Relaxed structures: SbTa on amorphous SiO2

The learned potential PET-MAD made the oxide and the electrode by melting and quenching. DFT then relaxed the atoms toward forces of 0.1 eV/Å.

A periodic stack of oxide and electrode (O68Sb26Si34Ta25), relaxed in r2SCAN:
153
Lattice="10.5 0 0 0 10.5 0 0 0 26.9794" pbc="T T T"
O 6.702 7.402 0.132
O 5.08 5.267 0.418
Si 3.361 8.421 0.538
Si 4.952 3.712 0.845
O 9.142 3.915 0.839
O 6.474 3.166 0.95
Si 0.049 4.732 1.004
Si 5.699 6.598 1.106
O 1.36 3.816 1.281
O 4.47 7.607 1.383
O 7.176 9.749 1.364
O 2.714 9.507 1.527
Si 7.945 3.148 1.644
O 8.396 1.606 1.749
O 2.2 1.517 2.064
O 3.96 3.587 2.133
Si 2.401 3.101 2.292
O 10.346 5.7 2.28
Si 7.964 0.199 2.411
O 6.564 6.156 2.402
Si 2.478 0.064 2.707
O 9.285 9.908 2.86
O 7.704 3.843 3.096
Si 7.201 5.295 3.622
O 1.271 10.02 3.615
O 3.733 0.254 3.719
O 7.039 0.554 3.682
O 2.035 3.478 3.817
Si 10.107 6.206 3.792
O 10.455 7.764 3.82
Si 10.351 9.345 3.921
O 8.543 6.001 4.214
O 4.608 7.423 4.243
O 5.991 5.135 4.709
O 0.659 5.493 4.803
O 10.456 1.758 5.057
Si 1.897 4.49 5.065
Si 6.703 0.297 5.241
Si 4.719 6.046 5.163
Si 3.833 0.4 5.333
O 3.328 5.231 5.294
O 6.414 9.185 5.369
O 9.891 9.715 5.438
O 5.307 1.06 5.621
Si 5.03 8.346 5.563
O 2.564 1.198 5.933
Si 9.61 0.699 6.011
O 3.861 9.397 5.961
O 7.997 0.855 6.101
Si 1.161 1.962 6.19
O 1.501 3.538 6.339
O 5.095 6.98 6.489
O 0.157 1.114 7.29
Sb 6.293 9.698 8.704
Sb 7.322 6.284 8.858
Sb 9.5 8.651 8.93
Sb 4.074 5.628 9.293
Sb 6.279 2.916 9.445
Sb 2.625 2.288 9.513
Ta 0.353 0.506 9.949
Sb 2.806 9.274 9.948
Sb 0.386 6.016 10.213
Sb 9.184 2.679 10.301
Ta 5.384 7.978 10.743
Ta 8.132 10.357 10.787
Ta 4.967 0.624 10.947
Ta 6.331 5.324 11.305
Ta 8.275 7.327 11.404
Ta 4.105 3.571 11.529
Ta 0.453 8.729 11.492
Ta 2.887 6.415 11.685
Ta 1.076 3.569 11.847
Ta 2.238 1.062 12.113
Ta 7.02 2.372 12.236
Ta 9.696 1.022 12.707
Ta 3.432 9.108 12.731
Ta 6.463 9.555 12.761
Ta 0.226 6.262 13.046
Ta 5.242 6.924 13.35
Ta 4.671 1.382 13.516
Ta 9.001 8.79 13.587
Sb 9.425 3.726 13.68
Ta 2.706 4.002 13.916
Ta 7.987 6.087 13.924
Sb 5.652 4.145 13.953
Sb 1.12 9.801 14.051
Sb 7.533 0.844 14.646
Sb 2.634 6.786 14.58
Ta 0.946 2.037 14.811
Sb 4.768 9.374 15.171
Ta 7.21 8.214 15.696
Sb 10.054 7.343 15.893
Sb 3.575 1.994 16.03
Ta 9.705 10.301 15.959
Ta 5.214 6.13 16.111
Sb 1.23 4.479 16.492
Sb 7.997 5.474 16.856
Sb 1.58 0.287 17.498
Sb 10.064 2.241 17.499
Sb 5.514 3.575 17.5
Sb 7.499 10.103 17.814
Sb 3.731 7.504 18.112
Sb 6.601 7.397 18.552
Sb 3.217 4.769 18.671
O 10.386 7.707 19.903
O 0.737 2.275 20.568
O 0.23 5.039 20.682
O 1.478 10.048 20.875
Si 10.254 6.533 21.096
Si 0.437 8.773 21.065
Si 0.128 3.565 21.385
Si 1.383 1.086 21.511
O 9.085 3.241 21.655
O 9.58 9.434 21.659
O 8.778 6.403 21.778
O 2.724 1.834 22.088
O 0.761 7.466 22.056
O 6.534 3.083 22.293
O 3.612 7.177 22.438
O 8.186 0.872 22.521
O 6.416 7.511 22.472
Si 8.026 2.459 22.574
O 0.357 0.908 22.767
O 0.969 3.655 22.781
O 3.387 4.538 22.803
Si 9.506 0.012 22.851
Si 2.503 3.179 23.035
Si 7.727 6.687 22.985
Si 4.987 7.653 23.23
O 7.11 5.351 23.632
Si 3.357 5.978 23.574
Si 6.663 3.83 23.775
O 4.884 9.151 23.801
O 8.028 2.978 24.145
O 8.461 7.466 24.186
O 9.484 9.861 24.305
O 4.729 6.469 24.373
O 2.855 2.705 24.534
O 2.133 5.992 24.633
O 5.383 3.542 24.679
O 4.767 0.95 24.98
Si 9.421 8.434 25.047
Si 4.299 2.461 25.22
O 0.381 7.799 25.199
Si 5.027 9.886 25.232
O 6.524 9.692 25.802
Si 1.306 6.665 25.869
O 3.981 9.236 26.267
O 8.837 8.713 26.527
O 0.377 5.571 26.632
O 4.153 2.784 26.777
O 2.27 7.369 26.958
Si 7.301 8.897 26.976

A periodic stack of oxide and electrode (O68Sb26Si34Ta25), relaxed in r2SCAN:
153
Lattice="10.5 0 0 0 10.5 0 0 0 27.7262" pbc="T T T"
O 5.454 1.65 0.11
O 8.401 8.52 0.641
Si 9.799 7.704 0.842
Si 6.926 9.033 1.026
O 3.352 0.422 1.079
O 0.23 8.811 1.515
Si 6.014 1.466 1.61
O 6.787 0.046 1.695
O 10.025 6.361 1.759
O 6.492 7.876 2.044
O 6.635 2.89 2.182
O 1.201 0.49 2.293
O 4.351 4.517 2.449
O 2.169 6.169 2.359
Si 2.792 0.836 2.584
O 4.69 1.742 2.657
Si 0.227 9.829 2.744
Si 0.627 5.793 2.832
Si 5.248 3.295 3.022
O 0.579 4.182 3.02
Si 3.537 5.77 3.151
O 9.268 10.423 3.226
O 2.37 2.28 3.296
O 4.586 6.968 3.404
Si 6.111 7.493 3.536
O 3.337 10.209 3.653
Si 1.026 2.934 3.969
O 0.813 9.063 4.04
O 10.151 2.118 4.272
O 0.26 6.405 4.283
O 7.08 6.396 4.281
O 6.321 8.84 4.421
Si 9.189 0.843 4.59
O 5.452 3.557 4.576
O 3.03 5.379 4.615
O 7.64 1.243 4.989
Si 3.626 10.177 5.25
O 4.759 0.868 5.404
O 1.599 3.348 5.443
Si 0.721 9.47 5.601
O 9.944 10.483 5.774
Si 2.468 4.627 5.91
Si 7.421 6.25 5.89
Si 0.123 6.536 5.885
Si 6.296 1.096 5.968
Si 5.998 8.845 6.026
O 4.361 8.889 5.971
O 2.144 10.206 5.976
Si 5.449 3.836 6.181
O 9.03 6.167 6.201
O 6.566 4.983 6.44
O 0.428 8.066 6.375
O 1.31 5.605 6.578
O 6.731 7.541 6.638
O 3.897 4.19 6.656
O 6.581 10.185 6.741
O 6.085 2.469 6.823
Sb 3.37 7 9.208
Sb 4.154 9.673 9.486
Sb 5.819 5.231 9.848
Sb 3.57 2.896 9.902
Sb 7.719 8.432 10.105
Sb 1.28 4.554 10.4
Sb 9.074 3.565 10.99
Sb 1.859 0.81 11.223
Ta 5.295 7.6 11.295
Sb 8.53 0.325 11.573
Ta 8.022 6.091 11.618
Sb 0.075 7.303 11.772
Ta 2.612 8.677 11.764
Sb 5.991 3.085 11.939
Sb 5.338 10.409 12.354
Sb 3.116 5.955 12.586
Ta 3.011 3.156 12.745
Ta 7.396 8.488 13.161
Ta 0.089 9.748 13.249
Ta 0.335 4.774 13.274
Ta 5.904 5.627 13.368
Sb 0.327 2.037 13.662
Ta 4.375 8.115 13.827
Ta 8.153 3.447 13.867
Ta 3.006 0.279 13.976
Sb 8.634 6.201 14.393
Ta 1.484 7.694 14.394
Ta 8.439 0.75 14.586
Ta 5.158 2.638 14.577
Ta 5.84 10.11 15.184
Ta 2.401 2.876 15.36
Ta 3.96 5.605 15.351
Ta 9.045 8.811 15.486
Ta 6.336 7.417 15.746
Ta 0.997 0.148 15.792
Sb 1.198 5.335 15.913
Ta 6.782 4.744 16.12
Ta 9.719 3.06 16.169
Ta 3.461 8.751 16.255
Ta 6.829 1.889 16.671
Ta 3.888 0.923 16.775
Sb 4.406 3.627 17.292
Sb 0.88 8.207 17.273
Sb 9.139 0.425 17.413
Sb 8.247 7.013 17.782
Sb 1.343 2.046 17.965
Sb 4.568 6.682 18.026
Sb 5.732 9.522 17.982
Sb 10.335 4.887 18.428
Sb 7.63 3.822 18.654
Sb 5.191 1.751 19.285
O 9.716 8.971 20.303
O 2.109 8.149 20.843
O 7.674 7.444 21.138
Si 0.671 8.853 21.142
O 1.065 10.416 21.296
O 4.915 7.963 21.419
O 3.337 5.935 21.516
Si 8.863 8.451 21.633
Si 3.336 7.542 21.726
O 5.91 5.524 21.785
Si 6.26 7.119 21.897
O 1.675 2.275 22.205
O 10.336 8.054 22.346
O 3.942 3.619 22.44
Si 4.452 5.143 22.406
Si 1.19 0.794 22.62
O 8.127 9.379 22.773
Si 2.508 3.299 23.142
O 3.056 7.832 23.309
O 1.637 4.638 23.487
O 6.544 7.478 23.457
O 10.358 0.724 23.605
O 2.111 0.035 23.767
O 4.47 5.744 23.925
Si 7.424 8.685 24.088
O 2.803 2.585 24.553
Si 3.641 6.984 24.582
Si 0.813 0.055 24.797
O 0.017 6.301 24.796
O 6.411 9.631 24.934
Si 1.279 5.289 24.951
O 8.553 8.066 25.07
O 0.433 9.079 25.302
O 2.478 6.267 25.453
Si 10.067 7.702 25.514
O 4.465 7.955 25.565
O 0.993 1.2 25.945
Si 1.931 2.551 25.916
O 1.133 3.988 25.964
Si 5.253 9.285 26.039
O 4.187 10.497 26.278
O 3.019 2.344 27.085
O 10.227 7.323 27.073
Si 3.965 1.086 27.47
O 5.981 9.001 27.453
